Relaxed structures from a DFT study of the reaction SiH2Cl2(g) → SiH2Cl* + Cl* (dissociative adsorption) at the two atoms of one dimer (bare Si and bare Si) on otherwise H-covered Si(001)-2×1, with one Ga atom just under the site

They can include metastable forms and reference structures, such as a clean host or a free molecule. Learned potentials proposed many of the starting structures, and made any amorphous part.

A slab (Cl2GaH48Si112, net moment 1 μB), relaxed in r2SCAN+rVV10 with the first 64 atoms held:
163
Lattice="15.3748 0 0 0 15.3748 0 0 0 27.5" pbc="T T F"
H 1.922 0.789 6
H 5.766 0.789 6
H 9.609 0.789 6
H 13.453 0.789 6
H 1.922 3.055 6
H 5.766 3.055 6
H 9.609 3.055 6
H 13.453 3.055 6
H 1.922 4.633 6
H 5.766 4.633 6
H 9.609 4.633 6
H 13.453 4.633 6
H 1.922 6.899 6
H 5.766 6.899 6
H 9.609 6.899 6
H 13.453 6.899 6
H 1.922 8.476 6
H 5.766 8.476 6
H 9.609 8.476 6
H 13.453 8.476 6
H 1.922 10.742 6
H 5.766 10.742 6
H 9.609 10.742 6
H 13.453 10.742 6
H 1.922 12.32 6
H 5.766 12.32 6
H 9.609 12.32 6
H 13.453 12.32 6
H 1.922 14.586 6
H 5.766 14.586 6
H 9.609 14.586 6
H 13.453 14.586 6
Si 1.922 1.922 6.968
Si 5.766 1.922 6.968
Si 9.609 1.922 6.968
Si 13.453 1.922 6.968
Si 1.922 5.766 6.968
Si 5.766 5.766 6.968
Si 9.609 5.766 6.968
Si 13.453 5.766 6.968
Si 1.922 9.609 6.968
Si 5.766 9.609 6.968
Si 9.609 9.609 6.968
Si 13.453 9.609 6.968
Si 1.922 13.453 6.968
Si 5.766 13.453 6.968
Si 9.609 13.453 6.968
Si 13.453 13.453 6.968
Si 0 1.922 8.327
Si 3.844 1.922 8.327
Si 7.687 1.922 8.327
Si 11.531 1.922 8.327
Si 0 5.766 8.327
Si 3.844 5.766 8.327
Si 7.687 5.766 8.327
Si 11.531 5.766 8.327
Si 0 9.609 8.327
Si 3.844 9.609 8.327
Si 7.687 9.609 8.327
Si 11.531 9.609 8.327
Si 0 13.453 8.327
Si 3.844 13.453 8.327
Si 7.687 13.453 8.327
Si 11.531 13.453 8.327
Si 3.883 -0.001 9.687
Si 7.656 0.001 9.686
Si 11.567 -0.001 9.683
Si 3.861 3.836 9.677
Si 7.642 3.85 9.696
Si 15.331 3.84 9.68
Si 11.527 3.857 9.714
Si 3.878 7.687 9.681
Si 7.66 7.683 9.693
Si 11.573 7.685 9.681
Si 15.345 7.687 9.681
Si 3.878 11.531 9.678
Si 7.655 11.533 9.675
Si 11.582 11.533 9.672
Si 15.354 11.532 9.679
Si 15.35 15.373 9.682
Si 9.624 11.571 10.924
Si 9.613 0.022 10.957
Si 1.907 3.835 10.953
Si 9.564 3.903 11.029
Si 1.922 7.683 10.956
Si 9.628 7.698 10.963
Si 1.93 11.528 10.958
Si 1.928 15.372 10.959
Si 5.737 3.824 11.115
Si 13.445 3.834 11.124
Si 5.761 7.663 11.124
Si 13.46 7.676 11.125
Si 5.766 11.528 11.113
Si 13.47 11.532 11.115
Si 5.772 15.371 11.136
Si 13.462 15.368 11.118
Si 9.646 9.648 12.222
Si 1.926 1.918 12.276
Si 9.609 1.935 12.287
Si 1.886 5.758 12.265
Si 1.937 9.605 12.271
Si 1.931 13.449 12.274
Si 9.619 13.467 12.265
Si 9.601 5.869 12.405
Si 5.779 1.915 12.544
Si 13.463 1.907 12.521
Si 5.699 5.732 12.506
Si 13.476 5.751 12.529
Si 5.761 9.601 12.498
Si 13.494 9.608 12.507
Si 5.772 13.438 12.527
Si 13.469 13.447 12.521
Si 3.693 5.745 13.735
Si 7.81 9.609 13.695
Si 11.466 9.632 13.721
Si 7.816 1.847 13.795
Si 0.113 1.913 13.768
Si 3.738 1.916 13.772
Si 11.44 1.898 13.76
Si 11.486 5.711 13.8
Si 0.106 5.757 13.783
Si 0.131 9.604 13.771
Si 3.749 9.603 13.765
Si 0.12 13.445 13.769
Si 3.742 13.446 13.77
Si 7.809 13.396 13.76
Si 11.437 13.447 13.753
Ga 7.579 5.542 13.951
Si 8.526 7.568 14.56
Si 10.834 7.688 14.848
Si 0.71 3.831 14.996
Si 3.117 3.837 14.986
Si 10.865 3.789 15.025
Si 0.747 7.682 14.983
Si 3.148 7.67 14.966
Si 0.728 11.526 14.993
Si 3.137 11.522 14.989
Si 8.443 11.479 14.975
Si 10.845 11.523 14.972
Si 8.418 15.297 14.989
Si 0.723 15.367 14.989
Si 3.131 15.368 14.989
Si 10.825 15.353 14.985
Si 8.471 3.678 15.105
H 13.395 9.085 16.194
H 0.17 3.827 16.388
H 11.463 3.78 16.393
H 3.664 3.859 16.375
H 0.262 7.694 16.392
H 3.685 7.658 16.358
H 0.187 11.521 16.385
H 3.675 11.522 16.381
H 7.893 11.459 16.361
H 11.389 11.515 16.364
H 7.886 15.308 16.384
H 0.186 15.364 16.382
H 3.665 15.367 16.383
H 11.371 15.351 16.375
H 8.01 3.568 16.521
Si 13.01 8.618 17.54
Cl 13.078 6.572 17.587
H 11.656 9.049 17.928
Cl 14.351 9.375 18.881

A slab (Cl2GaH48Si112, net moment 1 μB), relaxed in r2SCAN+rVV10 with the first 64 atoms held:
163
Lattice="15.3748 0 0 0 15.3748 0 0 0 27.5" pbc="T T F"
H 1.922 0.789 6
H 5.766 0.789 6
H 9.609 0.789 6
H 13.453 0.789 6
H 1.922 3.055 6
H 5.766 3.055 6
H 9.609 3.055 6
H 13.453 3.055 6
H 1.922 4.633 6
H 5.766 4.633 6
H 9.609 4.633 6
H 13.453 4.633 6
H 1.922 6.899 6
H 5.766 6.899 6
H 9.609 6.899 6
H 13.453 6.899 6
H 1.922 8.476 6
H 5.766 8.476 6
H 9.609 8.476 6
H 13.453 8.476 6
H 1.922 10.742 6
H 5.766 10.742 6
H 9.609 10.742 6
H 13.453 10.742 6
H 1.922 12.32 6
H 5.766 12.32 6
H 9.609 12.32 6
H 13.453 12.32 6
H 1.922 14.586 6
H 5.766 14.586 6
H 9.609 14.586 6
H 13.453 14.586 6
Si 1.922 1.922 6.968
Si 5.766 1.922 6.968
Si 9.609 1.922 6.968
Si 13.453 1.922 6.968
Si 1.922 5.766 6.968
Si 5.766 5.766 6.968
Si 9.609 5.766 6.968
Si 13.453 5.766 6.968
Si 1.922 9.609 6.968
Si 5.766 9.609 6.968
Si 9.609 9.609 6.968
Si 13.453 9.609 6.968
Si 1.922 13.453 6.968
Si 5.766 13.453 6.968
Si 9.609 13.453 6.968
Si 13.453 13.453 6.968
Si 0 1.922 8.327
Si 3.844 1.922 8.327
Si 7.687 1.922 8.327
Si 11.531 1.922 8.327
Si 0 5.766 8.327
Si 3.844 5.766 8.327
Si 7.687 5.766 8.327
Si 11.531 5.766 8.327
Si 0 9.609 8.327
Si 3.844 9.609 8.327
Si 7.687 9.609 8.327
Si 11.531 9.609 8.327
Si 0 13.453 8.327
Si 3.844 13.453 8.327
Si 7.687 13.453 8.327
Si 11.531 13.453 8.327
Si 3.883 -0.001 9.686
Si 7.655 0.001 9.685
Si 11.567 -0.001 9.681
Si 3.863 3.837 9.678
Si 15.333 3.841 9.68
Si 7.642 3.852 9.7
Si 11.528 3.856 9.711
Si 3.879 7.686 9.682
Si 7.659 7.683 9.695
Si 11.57 7.685 9.68
Si 15.345 7.687 9.681
Si 3.878 11.531 9.679
Si 7.654 11.531 9.677
Si 11.58 11.534 9.671
Si 15.353 11.532 9.678
Si 15.349 15.373 9.68
Si 9.625 11.568 10.927
Si 9.614 0.021 10.952
Si 1.91 3.837 10.955
Si 9.569 3.904 11.028
Si 1.923 7.683 10.955
Si 9.627 7.695 10.965
Si 1.929 11.528 10.957
Si 1.927 15.371 10.957
Si 5.737 3.833 11.123
Si 13.444 3.833 11.119
Si 5.76 7.662 11.129
Si 13.458 7.678 11.122
Si 5.764 11.525 11.117
Si 13.467 11.534 11.112
Si 5.771 15.372 11.134
Si 13.461 15.366 11.115
Si 9.646 9.645 12.226
Si 1.926 1.917 12.273
Si 9.611 1.933 12.282
Si 1.891 5.76 12.268
Si 1.934 9.605 12.271
Si 1.93 13.449 12.273
Si 9.619 13.468 12.263
Si 9.588 5.865 12.406
Si 5.777 1.917 12.542
Si 13.462 1.905 12.515
Si 5.699 5.739 12.525
Si 13.47 5.75 12.52
Si 5.758 9.596 12.506
Si 13.485 9.612 12.503
Si 5.77 13.439 12.526
Si 13.466 13.447 12.519
Si 7.812 9.609 13.697
Si 11.465 9.629 13.731
Si 7.817 1.848 13.787
Si 0.11 1.91 13.761
Si 3.737 1.917 13.77
Si 11.441 1.894 13.755
Si 11.48 5.715 13.792
Si 0.1 5.758 13.771
Si 3.688 5.754 13.755
Si 0.122 9.608 13.761
Si 3.742 9.6 13.771
Si 0.117 13.447 13.765
Si 3.741 13.447 13.769
Si 7.807 13.399 13.756
Si 11.435 13.446 13.753
Ga 7.585 5.558 13.969
Si 8.542 7.582 14.586
Si 10.865 7.687 14.885
Si 0.701 3.831 14.985
Si 3.105 3.834 14.986
Si 10.868 3.787 15.012
Si 0.709 7.684 14.982
Si 3.115 7.678 14.983
Si 0.725 11.526 14.985
Si 3.133 11.524 14.987
Si 8.438 11.483 14.969
Si 10.84 11.524 14.975
Si 8.417 15.301 14.985
Si 0.721 15.368 14.986
Si 3.129 15.369 14.988
Si 10.824 15.352 14.983
Si 8.475 3.675 15.098
H 0.159 3.827 16.377
H 3.631 3.836 16.383
H 11.463 3.784 16.382
H 0.169 7.694 16.375
H 3.639 7.682 16.38
H 0.186 11.524 16.378
H 3.667 11.525 16.382
H 7.884 11.471 16.355
H 11.376 11.521 16.368
H 7.884 15.315 16.38
H 0.182 15.366 16.379
H 3.662 15.368 16.383
H 11.369 15.353 16.374
H 8.034 3.526 16.517
Cl 5.848 5.673 17.443
H 8.726 5.9 17.529
Cl 7.576 8.535 17.513
Si 7.55 6.569 18.111
H 7.545 6.556 19.584

A slab (Cl2GaH48Si112, net moment 1 μB), relaxed in r2SCAN+rVV10 with the first 64 atoms held:
163
Lattice="15.3748 0 0 0 15.3748 0 0 0 27.5" pbc="T T F"
H 1.922 0.789 6
H 5.766 0.789 6
H 9.609 0.789 6
H 13.453 0.789 6
H 1.922 3.055 6
H 5.766 3.055 6
H 9.609 3.055 6
H 13.453 3.055 6
H 1.922 4.633 6
H 5.766 4.633 6
H 9.609 4.633 6
H 13.453 4.633 6
H 1.922 6.899 6
H 5.766 6.899 6
H 9.609 6.899 6
H 13.453 6.899 6
H 1.922 8.476 6
H 5.766 8.476 6
H 9.609 8.476 6
H 13.453 8.476 6
H 1.922 10.742 6
H 5.766 10.742 6
H 9.609 10.742 6
H 13.453 10.742 6
H 1.922 12.32 6
H 5.766 12.32 6
H 9.609 12.32 6
H 13.453 12.32 6
H 1.922 14.586 6
H 5.766 14.586 6
H 9.609 14.586 6
H 13.453 14.586 6
Si 1.922 1.922 6.968
Si 5.766 1.922 6.968
Si 9.609 1.922 6.968
Si 13.453 1.922 6.968
Si 1.922 5.766 6.968
Si 5.766 5.766 6.968
Si 9.609 5.766 6.968
Si 13.453 5.766 6.968
Si 1.922 9.609 6.968
Si 5.766 9.609 6.968
Si 9.609 9.609 6.968
Si 13.453 9.609 6.968
Si 1.922 13.453 6.968
Si 5.766 13.453 6.968
Si 9.609 13.453 6.968
Si 13.453 13.453 6.968
Si 0 1.922 8.327
Si 3.844 1.922 8.327
Si 7.687 1.922 8.327
Si 11.531 1.922 8.327
Si 0 5.766 8.327
Si 3.844 5.766 8.327
Si 7.687 5.766 8.327
Si 11.531 5.766 8.327
Si 0 9.609 8.327
Si 3.844 9.609 8.327
Si 7.687 9.609 8.327
Si 11.531 9.609 8.327
Si 0 13.453 8.327
Si 3.844 13.453 8.327
Si 7.687 13.453 8.327
Si 11.531 13.453 8.327
Si 3.883 -0.001 9.686
Si 7.654 0.001 9.684
Si 11.567 -0.001 9.682
Si 3.862 3.835 9.676
Si 15.331 3.84 9.678
Si 7.642 3.85 9.698
Si 11.526 3.858 9.715
Si 3.878 7.687 9.681
Si 7.662 7.684 9.695
Si 11.574 7.686 9.681
Si 15.345 7.687 9.682
Si 3.878 11.53 9.679
Si 7.655 11.532 9.677
Si 11.583 11.533 9.672
Si 15.354 11.531 9.679
Si 15.349 15.373 9.681
Si 9.625 11.572 10.925
Si 9.611 0.026 10.952
Si 1.909 3.833 10.951
Si 9.562 3.907 11.033
Si 1.922 7.684 10.955
Si 9.632 7.705 10.964
Si 1.929 11.525 10.96
Si 1.927 15.37 10.958
Si 5.738 3.824 11.116
Si 13.445 3.831 11.121
Si 5.761 7.663 11.123
Si 13.461 7.679 11.127
Si 5.766 11.526 11.115
Si 13.47 11.531 11.116
Si 5.771 15.37 11.134
Si 13.462 15.367 11.116
Si 9.654 9.653 12.23
Si 1.927 1.916 12.274
Si 9.608 1.936 12.287
Si 1.891 5.756 12.259
Si 1.933 9.603 12.277
Si 1.93 13.447 12.274
Si 9.615 13.471 12.259
Si 9.601 5.88 12.411
Si 5.778 1.913 12.543
Si 13.463 1.906 12.519
Si 5.699 5.733 12.506
Si 13.479 5.748 12.522
Si 5.762 9.597 12.502
Si 13.492 9.611 12.514
Si 5.77 13.438 12.525
Si 13.468 13.447 12.519
Si 3.692 5.746 13.735
Si 7.814 9.6 13.695
Si 11.47 9.634 13.74
Si 11.433 13.45 13.743
Si 7.815 1.843 13.795
Si 0.113 1.91 13.765
Si 3.739 1.914 13.77
Si 11.44 1.894 13.758
Si 11.492 5.708 13.796
Si 0.11 5.754 13.771
Si 0.128 9.601 13.779
Si 3.748 9.599 13.768
Si 0.119 13.444 13.768
Si 3.742 13.445 13.769
Si 7.805 13.394 13.755
Ga 7.572 5.541 13.962
Si 8.543 7.559 14.557
Si 10.854 7.681 14.864
Si 0.712 3.829 14.989
Si 3.117 3.836 14.983
Si 10.865 3.787 15.018
Si 0.734 7.672 14.988
Si 3.138 7.667 14.97
Si 0.73 11.526 14.994
Si 3.138 11.522 14.988
Si 8.438 11.478 14.97
Si 10.837 11.535 14.973
Si 8.418 15.293 14.988
Si 0.723 15.365 14.988
Si 3.131 15.366 14.988
Si 10.824 15.35 14.983
Si 8.471 3.673 15.103
H 0.17 3.831 16.38
H 11.462 3.785 16.387
H 3.662 3.858 16.373
H 0.227 7.657 16.389
H 3.679 7.651 16.361
H 0.199 11.532 16.389
H 3.676 11.525 16.381
H 7.887 11.462 16.357
H 11.366 11.574 16.366
H 7.885 15.305 16.383
H 11.372 15.346 16.372
H 0.185 15.365 16.381
H 3.665 15.366 16.382
H 8.016 3.561 16.521
Cl 13.269 9.305 17.273
H 10.395 9.397 17.545
Si 11.54 8.768 18.228
H 11.457 7.298 18.262
Cl 11.601 9.468 20.146
